Relaxed structures from a DFT study of interstitial H near the interface of amorphous Al2O3 on amorphous InGa3Zn2O8

They can include metastable forms and reference structures, such as a clean host or a free molecule. Learned potentials proposed many of the starting structures, and made any amorphous part.

A periodic cell (Al52Ga30HIn10O158Zn20, charge +1), relaxed in r2SCAN:
271
Lattice="11 0 0 0 11 0 0 0 25.3497" pbc="T T T"
Ga 8.364 3.877 0.218
O 7.883 9.359 0.234
O 0.289 9.899 0.298
In 2.517 3.896 0.419
Zn 7.6 0.312 0.699
Zn 3.612 0.682 0.677
O 5.643 7.19 0.772
Ga 5.552 5.217 0.925
Ga 9.597 9.075 0.943
Ga 3.421 7.324 0.994
O 8.949 5.443 1.137
O 5.799 3.17 1.193
O 3.696 5.46 1.152
In 10.975 6.176 1.231
O 1.513 7.715 1.203
O 8.984 2.795 1.6
O 2.988 2.292 1.669
Zn 10.931 2.861 1.703
O 3.284 10.135 1.749
O 0.381 0.981 1.783
Zn 1.445 9.7 1.916
O 6.292 0.31 2.148
O 9.008 10.543 2.142
O 0.777 4.47 2.321
O 9.886 7.777 2.35
Ga 6.054 2.05 2.583
Zn 8.313 6.391 2.743
O 3.933 7.837 2.746
O 6.038 5.475 2.762
O 7.281 7.989 3.103
Ga 10.308 0.363 3.174
Ga 5.636 7.267 3.215
Zn 8.677 3.657 3.251
Ga 2.811 1.972 3.439
Ga 3.854 9.878 3.457
In 7.311 10.002 3.465
O 0.391 9.817 3.632
O 4.655 2.485 3.824
Zn 4.786 4.512 3.812
O 7.291 2.398 3.92
O 0.99 6.723 3.916
Ga 10.733 8.054 3.981
Ga 1.288 4.819 4.055
O 2.837 0.329 4.173
O 10.035 1.85 4.289
O 8.764 5.223 4.27
Zn 2.857 7.124 4.291
O 5.433 9.821 4.391
O 1.752 2.937 4.549
O 3.147 5.182 4.611
O 8.705 10.659 4.926
O 2.979 8.898 5.042
O 5.173 7.235 5.069
Ga 8.348 1.507 5.205
Zn 1.604 10.28 5.176
Ga 5.531 2.403 5.501
O 5.948 4.211 5.547
O 10.125 8.004 5.698
Zn 10.716 2.939 5.844
O 0.582 4.704 5.824
Ga 4.671 8.863 5.926
O 6.705 1.134 6.112
In 7.854 4.984 6.158
Zn 4.871 5.805 6.242
In 2.486 3.792 6.448
O 8.78 2.882 6.481
Zn 10.828 6.317 6.609
O 4.072 2.365 6.662
In 9.214 9.584 6.707
O 0.598 10.227 6.793
O 4.628 10.435 7.005
O 7.187 9.133 7.203
O 0.972 2.461 7.44
O 9.233 5.746 7.435
Ga 6.417 10.794 7.385
O 6.355 5.982 7.524
O 3.723 5.022 7.598
O 1.318 7.027 7.672
O 4.288 8.046 7.706
Zn 1.498 0.612 7.756
O 8.806 0.284 8.016
Ga 0.866 8.733 7.965
Ga 4.445 1.852 8.372
In 8.046 2.27 8.462
Zn 3.049 6.666 8.502
O 6.139 1.162 8.681
In 6.25 7.774 8.669
O 10.148 9.022 8.733
Ga 3.934 9.751 8.662
O 3.142 0.683 8.848
Ga 5.459 4.775 8.792
O 2.14 9.4 9.049
O 7.149 4.036 9.084
Ga 0.393 2.758 9.209
Zn 8.853 5.207 9.207
O 9.685 3.283 9.505
O 4.497 3.252 9.571
O 5.576 9.649 9.61
O 0.246 0.846 9.708
Ga 9.545 10.924 9.719
O 1.639 4.002 9.799
O 4.796 6.241 9.754
O 7.819 7.126 9.892
Ga 9.454 7.946 10.103
O 10.247 6.33 10.324
Zn 1.95 10.978 10.355
Zn 6.316 0.264 10.5
O 8.21 1.103 10.497
Ga 3.099 3.317 10.747
O 2.46 6.934 11.017
O 9.181 9.583 11.06
In 0.859 5.457 11.214
O 3.183 9.883 11.365
O 2.446 1.745 11.459
Ga 4.218 6.316 11.524
In 9.193 2.638 11.615
Zn 7.634 6.127 11.591
O 0.04 3.569 12.023
O 3.545 4.598 12.016
O 5.392 1.001 12.058
O 8.199 4.426 12.142
O 5.933 6.802 12.155
Ga 2.431 8.462 12.174
Zn 3.661 0.344 12.527
Ga 1.053 1.577 12.741
O 10.268 1.144 12.802
O 8.55 7.605 12.764
Ga 8.636 9.466 12.841
O 3.897 7.747 13.213
O 0.995 8.438 13.235
O 0.687 5.657 13.3
Ga 6.177 1.956 13.364
H 9.2 7.235 13.381
Ga 5.809 8.139 13.374
O 1.98 0.12 13.486
O 8.013 2.116 13.611
O 6.792 9.778 13.604
O 5.982 3.733 13.7
Al 0.164 4.066 13.807
Al 7.863 4.085 13.844
Zn 4.076 4.157 13.779
O 1.379 2.797 14.03
Al 0.761 7.083 14.272
O 9.585 10.066 14.258
Ga 9.458 1.037 14.556
O 9.559 3.986 14.573
O 7.515 5.602 14.776
O 5.524 1.294 15.026
O 4.19 5.672 15.087
O 10.226 7.251 15.115
Al 3.695 7.486 15.083
O 5.748 7.562 15.131
Al 1.94 10.437 15.097
O 3.324 9.314 15.194
Al 6.53 10.804 15.207
O 2.067 6.745 15.356
O 3.321 3.379 15.512
Al 5.897 5.723 15.625
Al 9.928 8.993 15.65
Al 1.495 2.464 15.811
Al 8.719 6.49 15.814
O 8.075 0.357 15.851
O 10.573 1.886 15.865
O 0.83 4.255 15.896
Al 2.53 5.063 15.903
O 0.562 9.674 16.027
O 2.271 0.891 16.053
O 8.316 8.263 16.081
Al 4.827 2.641 16.153
Al 9.909 3.569 16.378
O 5.756 9.787 16.384
O 5.876 4.074 16.493
Al 6.639 8.228 16.706
Al 4.083 9.417 16.805
O 8.187 2.824 16.927
O 9.059 5.151 16.93
O 4.069 7.664 17.016
O 6.805 6.379 17.125
Al 7.405 4.345 17.379
Al 8.046 1.163 17.457
O 4.385 1.873 17.633
O 2.663 5.268 17.638
O 2.897 10.179 17.724
O 1.627 2.561 17.773
Al 1.105 9.613 17.801
Al 2.721 1.002 17.936
O 10.405 3.465 18.21
Al 2.909 6.957 18.164
O 1.464 7.933 18.194
O 6.61 0.576 18.301
O 10.33 9.119 18.321
Al 1.28 4.32 18.387
O 6.896 8.544 18.431
O 9.432 0.809 18.494
O 0.962 0.233 18.608
Al 10.995 1.804 18.57
O 0.214 5.725 18.62
Al 7.332 6.843 18.918
Al 9.558 5.054 18.979
Al 10.835 7.446 18.998
O 7.6 4.759 19.08
O 9.071 6.853 19.069
Al 5.21 1.538 19.207
Al 6.463 10.059 19.404
Al 9.544 10.267 19.417
O 4.8 9.352 19.642
O 3.476 0.941 19.685
O 3.536 6.799 19.782
O 6.038 2.905 20.112
O 1.985 4.239 20.095
O 6.037 6.435 20.057
O 8.036 10.049 20.245
O 0.557 1.917 20.274
Al 1.062 0.166 20.513
Al 6.225 4.695 20.518
O 5.812 0.458 20.611
Al 4.985 7.826 20.632
O 2.163 9.739 20.607
O 9.872 4.698 20.698
O 0.271 7.483 20.717
Al 3.842 10.459 20.68
Al 3.03 5.499 20.842
O 10.496 10.399 20.854
Al 1.41 3.027 21.276
O 4.468 4.614 21.397
Al 6.655 1.813 21.473
Al 0.14 5.814 21.575
Al 1.806 8.15 21.561
O 6.334 8.562 21.61
O 3.68 8.201 21.888
Al 7.695 9.549 21.915
O 8.333 2.34 21.962
O 7.266 4.885 22.022
O 1.9 6.25 21.959
Al 8.944 4.199 22.149
O 1.115 0.421 22.306
O 2.792 2.449 22.272
O 0.52 3.989 22.413
O 4.012 10.919 22.483
Al 10.714 10.196 22.639
Al 4.227 3.403 22.671
O 9.186 9.05 22.746
O 5.714 2.461 22.838
O 9.868 6.018 22.804
O 7.195 0.091 22.854
Al 2.593 0.825 23.066
O 0.906 8.839 23.061
Al 6.654 5.77 23.441
Al 8.534 1.364 23.459
O 5.077 6.387 23.474
Al 4.295 7.914 23.489
Al 5.47 10.796 23.53
Al 9.328 7.467 23.569
O 10.031 0.482 23.905
O 9.324 3.731 23.934
Al 0.087 3.967 24.082
O 7.654 7.108 24.051
O 5.47 9.138 24.157
O 4.118 3.499 24.431
O 2.966 8.025 24.647
O 2.164 0.554 24.718
Al 5.767 2.59 24.76
O 6.703 4.57 24.814
Al 1.136 8.396 24.799
O 5.167 0.869 24.89
O 7.585 1.91 24.864
O 0.976 5.17 24.997
O 10.346 7.702 25.01
O 0.567 2.601 25.102
Al 6.663 8.193 25.084
Al 0.459 0.756 25.254

A periodic cell (Al52Ga30HIn10O158Zn20, charge -1), relaxed in r2SCAN:
271
Lattice="11 0 0 0 11 0 0 0 25.3497" pbc="T T T"
Ga 8.364 3.866 0.215
O 7.882 9.346 0.226
O 0.283 9.879 0.271
In 2.504 3.888 0.435
Zn 7.625 0.306 0.712
Zn 3.604 0.67 0.685
O 5.64 7.174 0.772
Ga 5.545 5.202 0.938
Ga 9.598 9.055 0.935
Ga 3.412 7.321 0.996
O 8.961 5.42 1.146
O 3.691 5.455 1.141
O 5.79 3.159 1.195
In 10.991 6.153 1.249
O 1.507 7.706 1.191
O 9.01 2.772 1.567
O 3.001 2.279 1.668
Zn 10.953 2.813 1.722
O 3.318 10.074 1.696
O 0.383 0.932 1.779
Zn 1.458 9.742 1.882
O 9.025 10.528 2.12
O 6.316 0.309 2.159
O 0.817 4.423 2.308
O 9.903 7.762 2.335
Ga 6.098 2.055 2.594
O 3.944 7.806 2.747
O 6.056 5.468 2.761
Zn 8.334 6.388 2.757
O 7.298 7.99 3.062
Ga 10.309 0.325 3.209
Zn 8.754 3.658 3.227
Ga 5.657 7.264 3.212
Ga 2.881 1.973 3.445
Ga 3.887 9.817 3.413
In 7.342 10 3.481
O 0.446 9.803 3.604
O 4.71 2.481 3.847
O 1.046 6.685 3.832
O 7.372 2.42 3.869
Zn 4.863 4.506 3.878
Ga 10.806 8.032 3.936
Ga 1.339 4.783 4.049
O 2.914 0.302 4.1
O 10.09 1.881 4.26
O 8.798 5.217 4.258
Zn 2.89 7.092 4.334
O 5.463 9.752 4.353
O 1.819 2.915 4.556
O 3.19 5.159 4.619
O 8.83 10.667 4.851
O 3.021 8.88 5.025
O 5.208 7.202 5.061
Zn 1.68 10.308 5.139
Ga 8.39 1.512 5.172
Ga 5.547 2.362 5.553
O 6.007 4.17 5.58
O 10.177 7.986 5.621
O 0.625 4.698 5.802
O 6.723 1.015 5.943
Zn 10.755 2.934 5.874
Ga 4.71 8.844 5.927
In 7.918 4.952 6.168
Zn 4.962 5.811 6.287
O 8.801 2.852 6.468
In 2.551 3.8 6.466
Zn 10.898 6.342 6.607
O 4.117 2.34 6.722
In 9.293 9.567 6.678
O 0.748 10.265 6.761
O 4.659 10.421 6.988
O 7.245 9.158 7.157
O 1.057 2.485 7.411
O 9.316 5.716 7.401
Ga 6.449 10.797 7.362
O 6.445 5.991 7.545
O 1.522 7.02 7.492
O 3.821 5 7.614
O 4.386 8.031 7.694
Zn 1.613 0.636 7.781
Ga 1.024 8.713 7.852
O 9.031 0.282 7.969
O 10.255 8.735 8.403
Ga 4.578 1.845 8.451
In 8.132 2.25 8.495
Zn 3.158 6.658 8.5
O 6.274 1.183 8.573
In 6.353 7.802 8.679
Ga 4.011 9.757 8.679
Ga 5.558 4.781 8.84
O 3.257 0.681 8.899
O 2.215 9.392 9.035
O 7.246 4.052 9.093
Ga 0.495 2.819 9.188
Zn 8.927 5.245 9.202
O 9.791 3.356 9.429
O 0.435 0.925 9.647
O 4.602 3.263 9.621
O 5.634 9.627 9.621
Ga 9.732 0.035 9.69
O 1.77 4.028 9.774
O 4.862 6.242 9.786
O 7.955 7.185 9.87
Ga 9.651 7.961 9.974
O 10.371 6.316 10.245
O 8.423 1.187 10.416
Zn 2.041 10.993 10.386
Ga 3.189 3.322 10.776
O 9.844 9.598 10.86
O 2.506 6.991 11.006
Zn 6.592 10.694 11.075
In 0.969 5.49 11.17
O 3.209 9.883 11.428
O 2.497 1.793 11.529
In 9.199 2.734 11.559
Zn 7.7 6.302 11.648
Ga 4.261 6.363 11.559
O 0.063 3.641 11.915
O 5.404 1.05 12.039
O 3.539 4.65 12.034
O 8.21 4.521 12.141
O 5.945 6.93 12.194
Ga 2.421 8.474 12.217
Ga 8.507 9.732 12.346
Zn 3.729 0.336 12.592
O 8.601 7.808 12.614
O 10.289 1.282 12.802
Ga 1.089 1.619 12.786
H 9.301 7.555 13.231
O 0.691 5.69 13.272
O 3.82 7.674 13.265
O 1.036 8.503 13.35
Ga 6.152 1.946 13.404
Ga 5.696 8.243 13.447
O 1.997 0.167 13.517
O 7.989 2.182 13.628
Al 0.062 4.107 13.645
O 5.951 3.748 13.675
Al 7.816 4.121 13.821
Zn 4.058 4.17 13.799
O 6.151 9.943 13.836
O 9.375 10.125 14.048
O 1.272 2.901 14.077
Al 0.733 7.088 14.283
Ga 9.355 1.024 14.492
O 9.55 4.087 14.56
O 7.441 5.611 14.791
O 10.145 7.284 15.001
O 5.451 1.399 15.107
O 4.131 5.656 15.128
Al 3.62 7.458 15.128
Al 1.837 10.403 15.087
O 5.667 7.561 15.201
O 3.211 9.273 15.253
Al 6.321 10.841 15.336
O 1.989 6.697 15.407
Al 9.773 9.049 15.397
O 3.247 3.373 15.533
Al 5.836 5.75 15.665
O 10.473 1.898 15.839
Al 1.378 2.448 15.843
Al 8.693 6.501 15.752
O 7.959 0.338 15.865
Al 2.487 5.034 15.95
O 8.252 8.267 16.042
O 0.384 9.694 15.991
O 2.15 0.865 16.069
Al 4.749 2.681 16.207
O 0.795 4.228 16.165
Al 9.866 3.589 16.372
O 5.806 4.102 16.538
O 5.64 9.801 16.57
Al 6.589 8.247 16.722
O 8.132 2.852 16.905
O 9.017 5.184 16.919
Al 3.969 9.377 16.863
O 3.977 7.633 17.059
O 6.752 6.384 17.167
Al 7.997 1.184 17.438
Al 7.365 4.377 17.371
O 4.289 1.878 17.668
O 2.649 5.248 17.684
O 2.771 10.157 17.75
O 1.542 2.499 17.833
Al 0.956 9.599 17.78
Al 2.628 0.973 17.952
O 10.312 3.449 18.243
Al 2.815 6.941 18.188
O 1.372 7.922 18.176
O 6.562 0.621 18.322
Al 1.187 4.307 18.292
O 10.262 9.106 18.419
O 9.355 0.82 18.518
O 6.891 8.548 18.454
O 0.857 0.203 18.646
Al 10.923 1.8 18.617
O 0.153 5.718 18.638
Al 7.29 6.844 18.926
Al 9.508 5.034 19.005
Al 10.767 7.437 19.026
O 7.559 4.735 19.09
O 9.017 6.826 19.137
Al 5.139 1.536 19.22
Al 6.418 10.075 19.38
Al 9.484 10.284 19.451
O 3.406 0.91 19.707
O 4.768 9.342 19.655
O 3.464 6.814 19.805
O 5.979 2.898 20.125
O 1.919 4.231 20.073
O 5.983 6.422 20.053
O 0.495 1.892 20.32
O 7.968 10.064 20.27
Al 1.009 0.138 20.531
Al 6.187 4.686 20.51
O 5.751 0.454 20.621
Al 4.945 7.812 20.637
O 2.116 9.712 20.63
O 9.839 4.664 20.72
O 0.242 7.45 20.736
Al 3.794 10.434 20.695
Al 2.976 5.472 20.822
O 10.428 10.408 20.898
Al 1.383 3.021 21.26
O 4.421 4.604 21.393
Al 6.608 1.804 21.468
Al 0.117 5.78 21.582
Al 1.778 8.118 21.567
O 6.297 8.517 21.643
O 3.653 8.197 21.901
Al 7.651 9.521 21.924
O 8.288 2.32 21.964
O 7.229 4.872 22.022
O 1.878 6.225 21.973
Al 8.903 4.177 22.155
O 1.089 0.385 22.331
O 2.764 2.433 22.267
O 0.517 3.979 22.421
O 3.982 10.899 22.499
Al 4.194 3.397 22.673
Al 10.681 10.17 22.661
O 5.684 2.456 22.842
O 9.844 5.995 22.812
O 9.148 9.026 22.757
O 7.159 0.066 22.864
Al 2.567 0.814 23.071
O 0.873 8.806 23.065
Al 6.632 5.757 23.446
Al 8.497 1.336 23.455
O 5.053 6.364 23.481
Al 4.287 7.899 23.489
Al 5.442 10.779 23.541
Al 9.311 7.444 23.575
O 9.995 0.464 23.915
O 9.309 3.709 23.927
Al 0.073 3.948 24.083
O 7.637 7.088 24.059
O 5.453 9.123 24.172
O 4.096 3.487 24.434
O 2.955 8.007 24.64
O 2.153 0.55 24.727
Al 5.747 2.578 24.764
O 6.697 4.557 24.817
Al 1.124 8.368 24.796
O 5.149 0.86 24.892
O 7.563 1.895 24.862
O 0.963 5.152 24.997
O 10.333 7.676 25.01
O 0.553 2.581 25.099
Al 6.656 8.183 25.092
Al 0.441 0.74 25.249

A periodic cell (Al52Ga30HIn10O158Zn20, charge +1), relaxed in r2SCAN:
271
Lattice="11 0 0 0 11 0 0 0 25.3497" pbc="T T T"
Ga 8.352 3.891 0.231
O 7.853 9.375 0.231
O 0.271 9.907 0.286
In 2.503 3.904 0.438
Zn 7.548 0.325 0.701
Zn 3.594 0.677 0.674
O 5.609 7.201 0.764
Ga 9.576 9.089 0.923
Ga 5.53 5.233 0.96
Ga 3.418 7.342 1.008
O 5.78 3.188 1.211
O 3.674 5.471 1.169
O 8.941 5.452 1.158
In 10.968 6.186 1.232
O 1.5 7.728 1.2
O 8.967 2.809 1.618
O 2.98 2.287 1.675
Zn 10.914 2.869 1.696
O 3.287 10.107 1.731
O 0.359 0.987 1.769
Zn 1.436 9.714 1.896
O 8.98 10.55 2.134
O 6.265 0.343 2.175
O 0.781 4.465 2.322
O 9.858 7.789 2.323
Ga 6.029 2.084 2.616
O 5.998 5.494 2.803
Zn 8.297 6.396 2.761
O 3.914 7.822 2.789
O 7.257 7.984 3.129
Ga 10.283 0.374 3.156
Zn 8.672 3.666 3.274
Ga 5.613 7.276 3.304
Ga 3.849 9.86 3.45
Ga 2.807 1.995 3.45
In 7.284 10.004 3.454
O 0.377 9.828 3.603
O 4.634 2.526 3.861
Zn 4.765 4.557 3.898
O 0.956 6.715 3.888
Ga 10.714 8.068 3.943
O 7.259 2.438 3.958
O 2.859 0.334 4.145
Ga 1.266 4.811 4.071
O 10.005 1.849 4.285
O 8.723 5.229 4.301
Zn 2.797 7.136 4.334
O 5.418 9.781 4.398
O 1.751 2.946 4.574
O 3.114 5.205 4.707
O 8.653 10.671 4.919
O 2.96 8.903 5.069
Zn 1.599 10.317 5.128
Ga 8.312 1.512 5.215
O 5.161 7.22 5.156
Ga 5.493 2.429 5.547
O 5.888 4.243 5.626
O 10.056 8.005 5.63
Zn 10.716 2.913 5.838
O 0.535 4.701 5.826
Ga 4.648 8.848 5.961
O 6.656 1.136 6.134
In 7.808 4.974 6.194
Zn 4.802 5.852 6.396
O 8.764 2.868 6.494
In 2.464 3.867 6.514
Zn 10.742 6.327 6.556
O 4.047 2.42 6.731
In 9.12 9.551 6.665
O 0.58 10.3 6.718
O 4.565 10.388 7.033
O 7.099 9.127 7.188
O 0.982 2.481 7.431
Ga 6.346 10.789 7.404
O 9.186 5.754 7.459
O 1.302 7.067 7.471
O 6.324 5.974 7.623
Zn 1.541 0.622 7.705
O 3.661 5.097 7.79
Ga 0.836 8.763 7.802
O 4.253 7.979 7.855
O 8.815 0.25 8.015
Ga 4.438 1.859 8.429
In 8.041 2.217 8.463
O 10.089 8.898 8.513
Zn 2.833 6.732 8.633
O 6.127 1.145 8.71
In 6.261 7.788 8.738
Ga 3.888 9.715 8.715
O 3.14 0.671 8.857
Ga 5.457 4.755 8.88
O 2.055 9.403 8.978
O 7.169 3.994 9.105
Ga 0.392 2.72 9.198
Zn 8.909 5.128 9.227
O 9.681 3.224 9.523
O 0.269 0.848 9.64
O 4.501 3.239 9.64
O 5.548 9.658 9.636
Ga 9.615 10.889 9.683
O 1.631 3.922 9.86
O 7.854 7.239 9.978
Ga 9.56 7.892 9.996
O 5.258 6.098 10.151
Zn 1.915 0.006 10.328
O 10.294 6.253 10.255
O 8.243 0.983 10.51
Zn 6.315 0.227 10.566
O 2.441 6.866 10.711
Ga 3.117 3.288 10.833
O 9.845 9.507 10.97
In 0.847 5.356 11.215
Zn 7.119 5.905 11.274
O 3.076 9.834 11.303
O 2.445 1.701 11.491
In 9.125 2.569 11.625
Ga 4.25 6.404 11.719
Ga 2.252 8.37 11.939
O 5.341 1.071 12.035
O 10.957 3.423 12.11
O 8.161 4.483 12.052
O 3.48 4.636 12.062
O 5.982 6.96 12.435
Zn 3.697 0.211 12.527
O 10.326 0.735 12.738
Ga 1.041 1.5 12.753
H 8.81 7.305 12.758
Ga 10.092 9.633 12.831
O 3.468 7.513 13.049
O 8.547 8.192 13.035
O 0.646 8.414 12.964
O 0.606 5.662 13.263
Ga 6.228 1.875 13.396
O 1.985 0.025 13.489
Ga 6.668 8.283 13.521
O 8.099 2.077 13.558
O 6.048 3.697 13.636
Zn 4.168 4.166 13.772
Al 7.848 4.184 13.778
O 6.528 10.077 13.777
Al 0.154 4.054 13.876
O 1.34 2.726 14.027
Al 0.702 7.108 14.241
O 9.507 4.038 14.574
O 9.723 10.091 14.573
Ga 9.399 0.961 14.66
O 7.525 5.697 14.743
Al 3.744 7.534 14.876
O 4.22 5.733 15.015
O 5.507 1.404 15.091
O 5.791 7.657 15.116
O 3.428 9.34 15.121
Al 2.057 10.485 15.146
O 2.081 6.827 15.255
O 10.339 7.297 15.308
Al 6.438 10.871 15.323
O 3.312 3.454 15.488
Al 5.901 5.837 15.613
Al 1.517 2.523 15.803
O 0.835 4.311 15.777
Al 2.535 5.155 15.834
Al 8.785 6.532 15.764
O 8.009 0.432 15.927
O 10.535 1.934 15.871
O 2.333 0.969 16.047
Al 10.007 9 16.007
O 0.755 9.637 16.043
O 8.316 8.246 16.138
Al 4.814 2.732 16.166
Al 9.821 3.586 16.38
O 5.864 4.159 16.444
O 5.771 9.829 16.549
Al 6.648 8.252 16.757
Al 4.111 9.375 16.777
O 9.032 5.2 16.926
O 8.139 2.897 16.977
O 4.067 7.65 16.997
O 6.747 6.397 17.174
Al 7.358 4.448 17.376
Al 8.011 1.239 17.506
O 2.625 5.308 17.584
O 4.388 1.985 17.665
O 1.621 2.604 17.746
O 2.965 10.228 17.676
Al 1.224 9.647 17.781
Al 2.761 1.058 17.918
Al 2.918 6.974 18.149
O 10.269 9.146 18.089
O 10.405 3.499 18.182
O 1.476 7.978 18.249
O 6.596 0.639 18.358
Al 1.278 4.353 18.373
O 9.439 0.841 18.474
Al 0 1.83 18.529
O 6.92 8.557 18.489
O 0.979 0.246 18.571
O 0.207 5.752 18.594
Al 9.548 5.082 18.961
Al 7.331 6.855 18.951
Al 10.837 7.458 18.967
O 7.592 4.809 19.093
O 9.081 6.892 19.079
Al 5.208 1.587 19.226
Al 9.538 10.274 19.341
Al 6.45 10.082 19.415
O 4.788 9.375 19.642
O 3.468 0.977 19.674
O 3.539 6.801 19.769
O 6.045 2.932 20.141
O 1.977 4.258 20.079
O 6.037 6.459 20.101
O 0.557 1.929 20.238
O 8.047 10.119 20.232
Al 1.073 0.179 20.474
Al 6.22 4.719 20.544
O 5.772 0.48 20.641
Al 4.98 7.854 20.632
O 2.188 9.768 20.593
O 9.868 4.719 20.679
O 0.263 7.52 20.687
Al 3.865 10.506 20.678
Al 3.024 5.515 20.838
O 10.53 10.343 20.764
Al 1.389 3.044 21.259
O 4.451 4.623 21.408
Al 6.648 1.83 21.496
Al 0.12 5.847 21.549
Al 1.808 8.174 21.539
O 6.329 8.625 21.59
O 1.875 6.267 21.936
O 3.671 8.198 21.886
Al 7.695 9.595 21.896
O 8.331 2.361 21.973
O 7.266 4.896 22.041
Al 8.951 4.226 22.15
O 1.085 0.436 22.27
O 2.767 2.464 22.266
O 0.488 3.993 22.402
O 3.99 10.938 22.493
Al 10.709 10.199 22.59
Al 4.206 3.411 22.681
O 9.182 9.072 22.72
O 9.85 6.044 22.776
O 7.185 0.121 22.855
O 5.699 2.478 22.856
O 0.903 8.855 23.041
Al 2.559 0.835 23.052
Al 8.528 1.384 23.468
Al 6.647 5.776 23.459
O 5.073 6.401 23.466
Al 4.276 7.919 23.491
Al 5.454 10.81 23.53
Al 9.312 7.488 23.553
O 10.024 0.491 23.882
O 9.314 3.765 23.946
Al 0.08 3.974 24.079
O 7.645 7.125 24.052
O 5.45 9.149 24.149
O 4.095 3.501 24.442
O 2.949 8.028 24.647
O 2.145 0.559 24.705
Al 5.75 2.606 24.775
O 6.686 4.587 24.838
Al 1.123 8.404 24.785
O 5.17 0.872 24.907
O 7.578 1.931 24.874
O 0.966 5.176 24.998
O 10.334 7.713 24.99
O 0.551 2.606 25.097
Al 6.637 8.201 25.079
Al 0.438 0.761 25.239
